Relaxed surfaces of YNbB4 (Pbam)

Miller indices refer to the conventional cell with roughly a = 6.1 Å, b = 11.8 Å, c = 3.6 Å. A slab's termination, or an adsorbate's site, needn't be the most stable one. Unless it was free, the lattice is the bulk crystal's, which may come from another functional.

A (211) slab (80 B, 20 Nb and 20 Y atoms), relaxed in r2SCAN:
120
Lattice="9.4818 0 0 2.7412 12.1354 0 0 0 25.6788" pbc="T T F"
B 0.035 0.032 7.935
Nb 2.372 0.404 7.893
B 3.853 5.96 7.876
Nb 6.054 6.558 7.854
B 8.122 7.715 7.929
Y 7.192 1.181 8.023
B 4.401 1.542 7.997
B 8.364 6.086 7.984
Y 10.954 7.207 8.001
B 7.386 12.022 7.968
B 3.426 9.161 8.199
B 9.266 3.188 8.306
Y 2.509 3.5 8.463
B 4.188 7.711 8.534
Y 6.266 9.634 8.517
Nb 10.89 10.333 8.533
B 0.507 1.659 8.629
B 3.76 10.785 8.638
Nb 7.188 4.204 8.651
B 4.898 4.737 8.702
B 9.436 4.864 8.725
B 8.956 9.01 8.71
B 8.592 11.021 8.732
B 5.24 2.869 8.8
B 1.826 1.242 10.027
B 10.627 5.419 10.048
B 5.853 5.64 10.045
B 5.503 7.408 9.997
B 4.83 11.512 10.013
Nb 3.477 6.075 10.076
B 9.649 11.682 10.096
B 10.224 8.714 10.197
Nb 12.025 12.131 10.193
B 6.548 2.693 10.346
Y 4.48 0.748 10.428
Y 8.23 6.796 10.4
B 10.943 7.175 10.76
Y 3.51 9.153 10.821
Nb 8.232 9.902 10.841
B 7.284 1.162 10.882
Y 9.249 3.043 10.863
Nb 4.554 3.813 10.904
B 10.597 10.338 10.911
B 2.169 4.259 11.013
B 6.854 4.466 10.999
B 2.538 2.472 11.13
B 6.213 8.631 11.078
B 5.897 10.526 11.076
B 2.72 6.96 12.226
B 8.551 0.806 12.329
B 3.098 5.173 12.3
B 11.578 11.032 12.306
B 7.889 4.948 12.4
Nb 10.198 5.601 12.425
B 6.902 11.21 12.429
B 7.465 8.282 12.503
Nb 9.288 11.658 12.471
Y 1.767 0.295 12.644
B 3.808 2.262 12.59
Y 5.498 6.364 12.603
Y 10.231 8.679 13.035
Y 6.5 2.609 13.075
B 8.19 6.712 13.088
B 4.533 0.691 13.175
Nb 5.452 9.451 13.208
Nb 1.8 3.373 13.254
B 4.109 4.026 13.279
B 3.447 8.168 13.35
B 7.837 9.899 13.25
B 8.9 3.8 13.379
B 3.161 10.076 13.373
B 9.278 2.014 13.453
B 9.46 6.501 14.549
B 5.785 0.343 14.601
B 8.842 10.583 14.603
B 5.144 4.507 14.68
B 9.829 4.714 14.666
Nb 7.444 5.161 14.775
Y 2.749 5.931 14.815
B 4.714 7.812 14.797
B 4.142 10.771 14.768
Nb 6.508 11.207 14.838
B 1.055 1.798 14.918
Y 11.23 11.956 14.858
Y 3.768 2.178 15.279
B 5.449 6.28 15.333
Y 7.518 8.225 15.251
B 1.774 0.26 15.482
Nb 2.715 8.978 15.486
Nb 8.521 2.898 15.602
B 6.145 3.333 15.633
B 1.371 3.555 15.631
B 5.09 9.427 15.583
B 6.495 1.565 15.682
B 10.172 7.731 15.652
B 9.909 9.597 15.666
B 6.758 6.104 16.879
B 6.147 10.087 16.947
B 2.562 4.11 16.953
B 7.1 4.237 16.977
Nb 4.81 4.769 17.028
B 10.98 10.324 17.04
B 5.784 12.099 16.969
B 7.81 1.262 17.144
B 2.009 7.314 17.05
Nb 3.849 10.776 17.146
Y 9.489 5.474 17.216
Y 8.473 11.475 17.162
B 2.732 5.785 17.372
B 11.313 11.948 17.48
B 3.876 1.259 17.75
Y 1.044 1.767 17.678
B 3.633 2.888 17.695
B 7.597 7.431 17.682
Y 4.806 7.793 17.656
B 2.481 8.942 17.744
B 7.353 9.087 17.711
Nb 5.944 2.416 17.825
B 8.145 3.014 17.802
Nb 9.626 8.569 17.786

A (041) slab (80 B, 20 Nb and 20 Y atoms), relaxed in r2SCAN:
120
Lattice="6.158 0 0 0 18.7008 0 0 0 25.6216" pbc="T T F"
Nb 5.366 1.498 7.846
Nb 3.871 10.849 7.846
B 0.054 3.68 7.946
B 4.527 3.659 7.934
B 3.837 8.484 7.896
B 3.025 13.031 7.946
B 4.71 13.01 7.934
B 5.4 17.834 7.896
Y 5.393 6.384 7.973
Y 3.844 15.735 7.973
B 0.799 8.682 8.217
B 2.28 18.033 8.217
Y 2.293 2.191 8.498
Nb 2.268 6.856 8.518
Y 0.786 11.541 8.498
Nb 0.811 16.206 8.518
B 5.374 9.202 8.555
B 2.35 9.258 8.648
B 0.729 18.608 8.648
B 3.863 18.552 8.555
B 1.233 4.728 8.705
B 3.33 4.68 8.708
B 5.906 14.031 8.708
B 1.846 14.078 8.705
B 0.14 1.073 10.01
B 4.387 1.07 9.955
B 2.939 10.423 10.01
B 4.85 10.42 9.955
B 3.812 5.827 10.057
B 5.425 15.177 10.057
B 0.815 5.952 10.218
Nb 3.905 8.245 10.154
B 2.264 15.303 10.218
Nb 5.332 17.595 10.154
Y 5.402 3.634 10.38
Y 3.835 12.984 10.38
Nb 2.278 4.161 10.825
B 5.36 6.435 10.793
Y 0.794 8.736 10.815
Nb 0.801 13.512 10.825
B 3.877 15.786 10.793
Y 2.285 18.087 10.815
B 2.363 6.568 10.898
B 0.716 15.918 10.898
B 3.244 1.948 11.037
B 5.993 11.298 11.037
B 1.286 1.98 11.08
B 1.793 11.331 11.08
B 4.898 7.622 12.239
B 4.339 16.972 12.239
B 2.92 7.658 12.283
B 0.159 17.008 12.283
B 3.784 3.047 12.389
Nb 3.888 5.472 12.428
B 5.453 12.397 12.389
Nb 5.349 14.822 12.428
B 0.825 3.171 12.515
B 2.254 12.522 12.515
Y 5.372 0.889 12.6
Y 3.865 10.239 12.6
Y 0.786 5.935 13.021
Y 2.293 15.286 13.021
B 5.333 3.653 13.106
B 3.904 13.004 13.106
Nb 2.27 1.353 13.193
B 2.374 3.778 13.232
Nb 0.809 10.703 13.193
B 0.705 13.128 13.232
B 5.999 8.517 13.338
B 3.238 17.868 13.338
B 1.819 8.553 13.382
B 1.26 17.903 13.382
B 4.872 4.844 14.541
B 4.365 14.194 14.541
B 2.914 4.877 14.585
B 0.165 14.227 14.585
B 3.795 0.256 14.724
B 5.442 9.607 14.724
B 0.798 0.389 14.828
Nb 3.88 2.663 14.797
Y 3.873 7.438 14.806
B 2.281 9.739 14.828
Nb 5.357 12.014 14.797
Y 5.364 16.789 14.806
Y 0.756 3.191 15.241
Y 2.323 12.541 15.241
B 5.343 0.872 15.404
B 3.894 10.222 15.404
Nb 0.826 7.93 15.468
Nb 2.253 17.28 15.468
B 2.346 0.998 15.565
B 6.018 5.751 15.612
B 0.733 10.348 15.565
B 3.219 15.102 15.612
B 1.771 5.755 15.667
B 1.308 15.105 15.667
B 2.827 2.144 16.913
B 4.925 2.097 16.916
B 4.312 11.447 16.916
B 0.252 11.495 16.913
B 5.429 6.917 16.973
B 3.808 16.267 16.973
Y 3.865 4.634 17.124
B 2.295 6.973 17.067
Nb 5.346 9.319 17.104
Y 5.372 13.984 17.124
B 0.784 16.323 17.067
Nb 3.89 18.67 17.104
B 3.878 7.493 17.404
B 5.359 16.843 17.404
Y 0.765 0.44 17.648
Y 2.314 9.791 17.648
B 6.104 3.144 17.676
B 1.631 3.165 17.688
B 0.758 7.691 17.725
B 1.448 12.516 17.688
B 3.133 12.495 17.676
B 2.321 17.041 17.725
Nb 0.792 5.326 17.775
Nb 2.287 14.677 17.775

A (010) slab (16 B, 4 Nb and 4 Y atoms), relaxed in r2SCAN:
24
Lattice="3.605 0 0 0 6.158 0 0 0 25.8748" pbc="T T F"
B 1.802 0.016 7.789
B 1.802 1.705 7.867
Y 0 3.822 8.234
Nb 0 0.811 8.8
B 1.802 5.417 9.393
B 1.802 2.273 9.63
B 1.802 3.881 10.322
B 1.802 0.714 10.567
Nb 0 5.35 10.973
Y 0 2.296 11.747
B 1.802 4.355 12.201
B 1.802 0.148 12.282
B 1.802 3.227 13.593
B 1.802 1.276 13.674
Y 0 5.375 14.128
Nb 0 2.271 14.902
B 1.802 3.793 15.308
B 1.802 0.802 15.553
B 1.802 5.352 16.245
B 1.802 2.338 16.482
Nb 0 3.89 17.075
Y 0 0.743 17.641
B 1.802 4.784 18.008
B 1.802 3.095 18.086

A (110) slab (32 B, 8 Nb and 8 Y atoms), relaxed in r2SCAN:
48
Lattice="3.605 0 0 0 13.4055 0 0 0 26.0428" pbc="T T F"
Y 0 7.579 7.785
B 1.802 5.465 7.868
B 1.802 3.794 8.158
B 1.802 9.444 8.574
Nb 0 4.772 8.973
Y 0 1.587 9.106
B 1.802 11.129 9.336
B 1.802 12.992 9.282
B 1.802 6.401 9.447
B 1.802 8.12 9.796
B 1.802 3.386 9.908
Nb 0 9.698 9.911
Nb 0 12.255 10.417
B 1.802 5.083 10.696
B 1.802 0.358 10.906
B 1.802 2.112 11.199
B 1.802 10.766 11.195
Nb 0 3.711 11.461
Y 0 6.911 11.504
B 1.802 8.983 11.502
B 1.802 12.317 12.136
B 1.802 4.95 12.483
Y 0 0.893 12.911
B 1.802 3.076 12.913
B 1.802 8.239 13.129
Y 0 10.422 13.132
B 1.802 6.365 13.56
B 1.802 12.403 13.907
B 1.802 2.332 14.541
Y 0 4.404 14.539
Nb 0 7.604 14.582
B 1.802 0.549 14.848
B 1.802 9.203 14.844
B 1.802 10.957 15.137
B 1.802 6.232 15.347
Nb 0 12.465 15.625
Nb 0 1.617 16.132
B 1.802 7.929 16.135
B 1.802 3.195 16.247
B 1.802 4.914 16.596
B 1.802 0.186 16.707
B 1.802 11.728 16.76
Y 0 9.728 16.937
Nb 0 6.543 17.07
B 1.802 1.871 17.469
B 1.802 7.521 17.885
B 1.802 5.85 18.175
Y 0 3.736 18.258
